Relaxed structures from a DFT study of the aqueous equilibrium [VF5(H2O)]²⁻ + F⁻ ⇌ [VF6]³⁻ + H2O

They can include metastable forms and fragments. Learned potentials proposed many of the starting structures.

A dissolved species (6 F and 1 V atoms, charge -3, triplet), relaxed in B3LYP-D4 in a continuum of water:
7
pbc="F F F"
V 0 0 0
F 1.245 1.477 -0.406
F 1.521 -1.248 0.127
F -0.159 -0.399 -1.927
F -1.245 -1.477 0.405
F 0.159 0.399 1.927
F -1.521 1.248 -0.126

A dissolved species with 12 outer waters (6 F, 24 H, 12 O and 1 V atoms, charge -3, triplet), relaxed in B3LYP-D4 in a continuum of water:
43
pbc="F F F"
V -0.023 0.792 0.101
F 1.249 2.032 -0.801
F 1.161 -0.703 -0.259
F -0.904 0.417 -1.612
F -1.324 -0.468 0.997
F 0.823 1.115 1.809
F -1.236 2.26 0.438
O -3.525 0.863 -1.928
H -3.818 0.676 -1.009
H -2.564 0.651 -1.887
O 0.103 3.746 -2.548
H -0.839 3.738 -2.266
H 0.551 3.171 -1.885
O 3.417 0.739 2.204
H 3.729 1.018 1.314
H 2.448 0.928 2.151
O -3.9 0.278 0.814
H -2.959 0.005 0.934
H -4.416 -0.519 1.01
O 2.5 -1.852 1.669
H 2.005 -1.498 0.885
H 2.98 -1.051 1.984
O -0.055 -2.017 2.861
H -0.523 -1.411 2.244
H 0.88 -1.979 2.561
O 3.832 1.565 -0.449
H 2.875 1.769 -0.608
H 4.291 2.411 -0.563
O -2.519 3.522 -1.482
H -3.002 2.744 -1.829
H -2.053 3.132 -0.702
O -0.173 1.339 -4.038
H -0.029 2.26 -3.734
H -0.424 0.892 -3.198
O -1.074 -4.305 1.587
H -0.681 -3.573 2.116
H -1.45 -3.833 0.814
O 4.133 -3.946 0.987
H 3.627 -4.739 1.215
H 3.542 -3.192 1.234
O -1.976 -2.62 -0.492
H -1.749 -1.8 0.005
H -2.93 -2.557 -0.649

A dissolved species with 12 outer waters (6 F, 24 H, 12 O and 1 V atoms, charge -3, triplet), relaxed in B3LYP-D4 in a continuum of water:
43
pbc="F F F"
V 0.268 -0.518 0.514
F 1.657 0.784 0.172
F 1.648 -1.906 0.764
F 0.169 -0.95 -1.408
F -1.141 -1.859 0.875
F 0.328 -0.118 2.417
F -1.12 0.863 0.253
O 1.355 0.325 -5.497
H 0.615 0.031 -6.047
H 0.935 0.604 -4.643
O -2.923 -3.304 -0.448
H -2.284 -2.763 0.078
H -3.798 -3.002 -0.163
O 0.292 4.814 -0.414
H 0.862 5.448 0.047
H -0.125 4.27 0.308
O 1.36 -3.727 2.757
H 0.427 -3.588 3.025
H 1.481 -3.084 2.024
O 1.771 2.761 -1.582
H 1.272 3.515 -1.192
H 1.75 2.057 -0.888
O 0.206 1.104 -3.148
H 0.177 0.347 -2.52
H 0.744 1.781 -2.671
O -3.137 0.549 -1.509
H -2.85 -0.253 -1.996
H -2.414 0.688 -0.856
O -0.848 3.22 1.457
H -0.174 2.998 2.14
H -0.988 2.36 0.99
O -2.045 -1.82 -2.663
H -2.44 -2.425 -1.997
H -1.195 -1.551 -2.246
O 1.029 2.247 3.287
H 0.825 1.329 2.968
H 1.929 2.425 2.975
O 3.912 -1.107 1.951
H 3.074 -1.388 1.514
H 4.052 -1.762 2.65
O -1.349 -3.042 3.238
H -1.979 -3.768 3.122
H -1.325 -2.583 2.363
